Relaxed surfaces of AlIr3Fe4 (Pmmm)

Miller indices refer to the conventional cell with roughly a = 3.0 Å, b = 4.2 Å, c = 8.4 Å. A slab's termination, or an adsorbate's site, needn't be the most stable one. Unless it was free, the lattice is the bulk crystal's, which may come from another functional.

A (001) slab (2 Al, 8 Fe and 6 Ir atoms, net moment 28.4 μB), relaxed in r2SCAN with the first 8 atoms held:
16
Lattice="2.9592 0 0 0 4.2146 0 0 0 29.0293" pbc="T T F"
Fe 0 2.107 5.896
Ir 1.48 0 6
Fe 0 0 7.987
Fe 1.48 2.107 7.978
Fe 0 2.107 10.021
Ir 1.48 0 10.08
Al 0 0 12.203
Ir 1.48 2.107 12.203
Ir 1.48 0 14.327
Fe 0 2.107 14.38
Fe 0 0 16.418
Fe 1.48 2.107 16.398
Ir 1.48 0 18.484
Fe 0 2.107 18.452
Ir 1.48 2.107 20.513
Al 0 0 20.725

A (001) slab with O added as an adsorbate (8 Al, 32 Fe, 24 Ir and 1 O atoms, net moment 113.6 μB), relaxed in r2SCAN with the first 32 atoms held:
65
Lattice="5.9184 4.2146 0 -5.9184 4.2146 0 0 0 29.0293" pbc="T T F"
Fe -2.959 2.107 5.896
Fe 0 2.107 5.896
Fe 2.959 2.107 5.896
Fe 0 6.322 5.896
Ir -4.439 4.215 6
Ir -1.48 4.215 6
Ir 1.48 4.215 6
Ir 4.439 4.215 6
Fe 0 0 7.987
Fe -1.48 2.107 7.978
Fe 1.48 2.107 7.978
Fe -2.959 4.215 7.987
Fe 0 4.215 7.987
Fe 2.959 4.215 7.987
Fe -1.48 6.322 7.978
Fe 1.48 6.322 7.978
Fe -2.959 2.107 10.021
Fe 0 2.107 10.021
Fe 2.959 2.107 10.021
Fe 0 6.322 10.021
Ir -4.439 4.215 10.08
Ir -1.48 4.215 10.08
Ir 1.48 4.215 10.08
Ir 4.439 4.215 10.08
Al 0 0 12.203
Ir -1.48 2.107 12.203
Ir 1.48 2.107 12.203
Al -2.959 4.215 12.203
Al 0 4.215 12.203
Al 2.959 4.215 12.203
Ir -1.48 6.322 12.203
Ir 1.48 6.322 12.203
Ir -4.439 4.218 14.329
Ir -1.48 4.218 14.329
Ir 1.48 4.217 14.331
Ir 4.439 4.218 14.329
Fe -2.959 2.11 14.379
Fe -0.001 2.11 14.378
Fe 2.96 2.11 14.378
Fe 0 6.324 14.379
Fe 0.001 0.004 16.42
Fe -1.479 2.113 16.396
Fe 1.48 2.113 16.391
Fe -2.96 4.219 16.42
Fe -0.003 4.221 16.427
Fe 2.962 4.221 16.427
Fe -1.48 6.328 16.396
Fe 1.48 6.326 16.395
Fe -2.956 2.112 18.439
Fe 0.006 2.116 18.436
Fe 2.953 2.116 18.436
Fe -0.003 6.327 18.439
Ir -4.439 4.217 18.503
Ir -1.496 4.222 18.495
Ir 1.48 4.234 18.49
Ir 4.456 4.222 18.495
Ir -1.461 2.099 20.502
Ir 1.48 2.219 20.482
Ir 1.48 6.232 20.491
Ir -1.498 6.314 20.502
Al -0.031 4.226 20.722
Al 2.991 4.226 20.722
Al 0.013 0.02 20.822
Al -2.972 4.234 20.822
O -4.439 3.751 21.79

A (001) slab with O added as an adsorbate (8 Al, 32 Fe, 24 Ir and 1 O atoms, net moment 112.9 μB), relaxed in r2SCAN with the first 32 atoms held:
65
Lattice="5.9184 4.2146 0 -5.9184 4.2146 0 0 0 29.0293" pbc="T T F"
Al 0 0 5.805
Al -2.959 4.215 5.805
Al 0 4.215 5.805
Al 2.959 4.215 5.805
Ir -1.48 2.107 6.012
Ir 1.48 2.107 6.012
Ir -1.48 6.322 6.012
Ir 1.48 6.322 6.012
Ir -4.439 4.215 8.047
Ir -1.48 4.215 8.047
Ir 1.48 4.215 8.047
Ir 4.439 4.215 8.047
Fe -2.959 2.107 8.071
Fe 0 2.107 8.071
Fe 2.959 2.107 8.071
Fe 0 6.322 8.071
Fe 0 0 10.118
Fe -1.48 2.107 10.118
Fe 1.48 2.107 10.118
Fe -2.959 4.215 10.118
Fe 0 4.215 10.118
Fe 2.959 4.215 10.118
Fe -1.48 6.322 10.118
Fe 1.48 6.322 10.118
Fe -2.959 2.107 12.145
Fe 0 2.107 12.145
Fe 2.959 2.107 12.145
Fe 0 6.322 12.145
Ir -4.439 4.215 12.203
Ir -1.48 4.215 12.203
Ir 1.48 4.215 12.203
Ir 4.439 4.215 12.203
Ir -1.48 2.106 14.327
Ir 1.479 2.108 14.324
Al -2.962 4.215 14.324
Al 0.003 4.215 14.324
Al 2.961 4.214 14.325
Al 5.917 4.214 14.325
Ir -1.48 6.322 14.326
Ir 1.48 6.323 14.324
Ir -4.446 4.215 16.444
Ir -1.48 4.214 16.436
Ir 1.487 4.215 16.444
Fe -2.959 2.107 16.51
Fe 0 2.107 16.51
Fe 2.956 2.107 16.512
Ir 4.439 4.215 16.453
Fe 0.003 6.321 16.512
Fe 1.47 2.112 18.55
Fe -2.962 4.214 18.52
Fe 0.003 4.214 18.52
Fe -1.48 6.326 18.54
Fe 1.489 6.327 18.55
Fe -1.48 2.113 18.564
Fe 2.97 4.211 18.556
Fe 5.908 4.211 18.556
Ir -4.408 4.236 20.513
Ir 1.449 4.236 20.513
Ir -1.48 4.316 20.492
Fe 2.939 2.139 20.6
Ir 4.439 4.151 20.582
Fe 0.02 6.353 20.6
Fe -2.962 2.151 20.724
Fe 0.003 2.151 20.724
O -1.48 1.542 21.769

A (001) slab (8 Al, 32 Fe and 24 Ir atoms, net moment 113.3 μB), relaxed in r2SCAN with the first 32 atoms held:
64
Lattice="5.9184 4.2146 0 -5.9184 4.2146 0 0 0 29.0293" pbc="T T F"
Fe -2.959 2.107 5.896
Fe 0 2.107 5.896
Fe 2.959 2.107 5.896
Fe 0 6.322 5.896
Ir -4.439 4.215 6
Ir -1.48 4.215 6
Ir 1.48 4.215 6
Ir 4.439 4.215 6
Fe 0 0 7.987
Fe -1.48 2.107 7.978
Fe 1.48 2.107 7.978
Fe -2.959 4.215 7.987
Fe 0 4.215 7.987
Fe 2.959 4.215 7.987
Fe -1.48 6.322 7.978
Fe 1.48 6.322 7.978
Fe -2.959 2.107 10.021
Fe 0 2.107 10.021
Fe 2.959 2.107 10.021
Fe 0 6.322 10.021
Ir -4.439 4.215 10.08
Ir -1.48 4.215 10.08
Ir 1.48 4.215 10.08
Ir 4.439 4.215 10.08
Al 0 0 12.203
Ir -1.48 2.107 12.203
Ir 1.48 2.107 12.203
Al -2.959 4.215 12.203
Al 0 4.215 12.203
Al 2.959 4.215 12.203
Ir -1.48 6.322 12.203
Ir 1.48 6.322 12.203
Ir -4.439 4.215 14.327
Ir -1.48 4.215 14.327
Ir 1.48 4.215 14.327
Ir 4.439 4.215 14.327
Fe -2.959 2.108 14.381
Fe 0 2.108 14.38
Fe 2.959 2.108 14.38
Fe 0 6.322 14.381
Fe 0 0.002 16.417
Fe -1.48 2.109 16.398
Fe 1.48 2.109 16.398
Fe -2.959 4.216 16.417
Fe 0 4.216 16.417
Fe 2.959 4.216 16.417
Fe -1.48 6.323 16.398
Fe 1.48 6.323 16.398
Fe -2.959 2.11 18.452
Fe 0 2.109 18.452
Fe 2.959 2.109 18.452
Ir -4.439 4.216 18.483
Ir -1.48 4.217 18.482
Ir 1.48 4.216 18.482
Ir 4.439 4.217 18.482
Fe 0 6.325 18.452
Ir -1.479 2.107 20.51
Ir 1.48 2.108 20.51
Ir -1.48 6.321 20.51
Ir 1.48 6.321 20.51
Al 0 -0.001 20.724
Al -2.959 4.214 20.724
Al 0 4.215 20.725
Al 2.959 4.215 20.725
